Relaxed structures from a DFT study of Al(CH3)3 adsorbed on Al/Ni-terminated NiAl(110) precovered with 1.2 iPr-amd per nm²

They can include metastable forms and reference structures, such as a clean host or a free molecule. Learned potentials proposed many of the starting structures, and made any amorphous part.

A slab (Al57C19H43N4Ni56), relaxed in rev-vdW-DF2 with the first 56 atoms held:
179
Lattice="14.112 0 0 -4.704 11.6418 0 0 0 27.5" pbc="T T F"
Ni 0 0 6
Ni 7.056 0 6
Al 4.704 0.832 6
Al 11.76 0.832 6
Ni 2.352 1.663 6
Ni 9.408 1.663 6
Al 0 2.495 6
Al 7.056 2.495 6
Ni 4.704 3.326 6
Ni 11.76 3.326 6
Al 2.352 4.158 6
Al 9.408 4.158 6
Ni 0 4.989 6
Ni 7.056 4.989 6
Al -2.352 5.821 6
Al 4.704 5.821 6
Ni 2.352 6.652 6
Ni 9.408 6.652 6
Al 0 7.484 6
Al 7.056 7.484 6
Ni -2.352 8.316 6
Ni 4.704 8.316 6
Al 2.352 9.147 6
Al 9.408 9.147 6
Ni 0 9.979 6
Ni 7.056 9.979 6
Al -2.352 10.81 6
Al 4.704 10.81 6
Ni 3.528 0 8.037
Ni 10.584 0 8.037
Al 1.176 0.832 8.037
Al 8.232 0.832 8.037
Ni 5.88 1.663 8.037
Ni 12.936 1.663 8.037
Al 3.528 2.495 8.037
Al 10.584 2.495 8.037
Ni 1.176 3.326 8.037
Ni 8.232 3.326 8.037
Al -1.176 4.158 8.037
Al 5.88 4.158 8.037
Ni 3.528 4.989 8.037
Ni 10.584 4.989 8.037
Al 1.176 5.821 8.037
Al 8.232 5.821 8.037
Ni -1.176 6.652 8.037
Ni 5.88 6.652 8.037
Al 3.528 7.484 8.037
Al 10.584 7.484 8.037
Ni 1.176 8.316 8.037
Ni 8.232 8.316 8.037
Al -1.176 9.147 8.037
Al 5.88 9.147 8.037
Ni -3.528 9.979 8.037
Ni 3.528 9.979 8.037
Al 1.176 10.81 8.037
Al 8.232 10.81 8.037
Al 4.7 0.821 10.045
Al 11.773 0.838 10.041
Ni 0.005 4.995 10.019
Ni 7.059 4.98 10.022
Al -2.321 5.841 10.034
Ni 2.351 6.641 10.037
Ni 9.428 6.656 10.028
Ni -2.351 8.322 10.031
Ni 4.696 8.295 10.026
Al 2.335 9.127 10.041
Ni -0.001 9.961 10.007
Ni 7.063 9.975 10.017
Al -2.351 10.813 10.048
Ni 0.028 0.025 10.077
Al -0.005 2.5 10.063
Al 7.076 2.495 10.102
Ni 4.688 3.301 10.067
Ni 11.74 3.336 10.065
Al 2.355 4.15 10.058
Al 9.4 4.139 10.107
Al 4.712 5.81 10.054
Al 0 7.478 10.071
Al 7.057 7.484 10.058
Al 9.406 9.15 10.054
Al 4.704 10.797 10.079
Ni 2.368 11.636 10.064
Ni 2.349 1.662 10.189
Ni 9.409 1.652 10.18
Ni 10.649 -0.001 11.941
Ni 10.661 5.095 11.926
Ni 3.475 9.892 11.948
Ni -1.171 11.614 11.939
Ni 5.833 1.629 11.962
Ni 12.933 1.668 11.985
Ni 1.164 3.345 11.952
Ni 3.532 4.975 11.96
Ni 5.876 6.641 11.98
Ni -1.169 6.663 12.01
Ni 1.176 8.292 11.991
Ni 8.237 8.329 11.986
Ni -3.52 9.999 11.951
Ni 8.233 3.307 12.098
Al 5.894 4.143 12.127
Al 8.22 5.855 12.085
Al 5.878 9.137 12.147
Al 8.234 10.81 12.143
Al -1.151 4.166 12.179
Al 1.176 5.808 12.196
Al 3.532 7.444 12.187
Al 10.591 7.535 12.183
Al -1.173 9.146 12.185
Al 1.139 10.781 12.151
Al 8.194 0.763 12.294
Al 10.608 2.491 12.303
Al 1.194 0.86 12.49
Al 3.502 2.473 12.474
H 10.149 4.81 13.803
N 9.49 2.886 14.026
H 3.46 10.411 14.074
N 8.607 0.758 14.221
H 4.603 3.928 14.278
H 9.313 11.272 14.291
N 1.482 0.906 14.441
N 3.295 2.374 14.429
C 9.889 4.169 14.686
H 7.855 4.945 14.74
C 9.135 1.819 14.806
H 5.993 2.019 14.796
C 3.679 11.109 14.921
H 5.806 10.667 14.981
C 0.513 0.017 15.134
C 2.419 1.608 15.097
C 4.258 3.279 15.111
H 11.917 3.46 15.06
H 1.485 8.296 15.138
H -2.758 10.03 15.139
H 1.528 11.308 15.157
H 2.43 6.802 15.26
C 8.755 4.924 15.375
H 13.173 1.587 15.473
C 11.178 4.145 15.505
H 11.61 5.157 15.485
H 9.073 5.966 15.547
H -2.092 7.671 15.53
C 5.518 2.579 15.618
C 4.909 10.501 15.6
H 2.69 4.636 15.739
H 4.758 9.413 15.683
C 1.706 7.438 15.791
H 9.749 9.597 15.759
C -3.596 10.388 15.752
C 2.413 11.098 15.778
C 13.61 0.739 16.022
H 6.235 3.335 15.976
H 0.308 3.952 16.022
C 3.662 4.282 16.101
H 4.333 5.154 16.164
H 2.289 10.101 16.22
H 12.796 0.036 16.272
C 9.418 1.827 16.286
Al 0.056 6.505 16.308
H 5.326 1.878 16.443
H 8.47 4.504 16.351
H 10.483 1.602 16.457
C -1.604 7.539 16.512
H 7.135 0.193 16.593
C 2.476 1.549 16.606
H 11.036 3.871 16.559
H 5.101 10.887 16.61
H 9.211 2.803 16.73
H 2.217 7.819 16.695
H 8.822 1.082 16.812
H -3.249 10.507 16.789
C 0.138 4.62 16.885
H -1.397 8.553 16.892
H 2.144 0.578 16.974
H -0.078 1.111 16.965
H 3.487 1.724 16.976
H 1.816 2.317 17.036
H 3.537 3.886 17.118
H -2.34 7.066 17.181
H -0.779 4.282 17.39
H 0.982 4.468 17.577
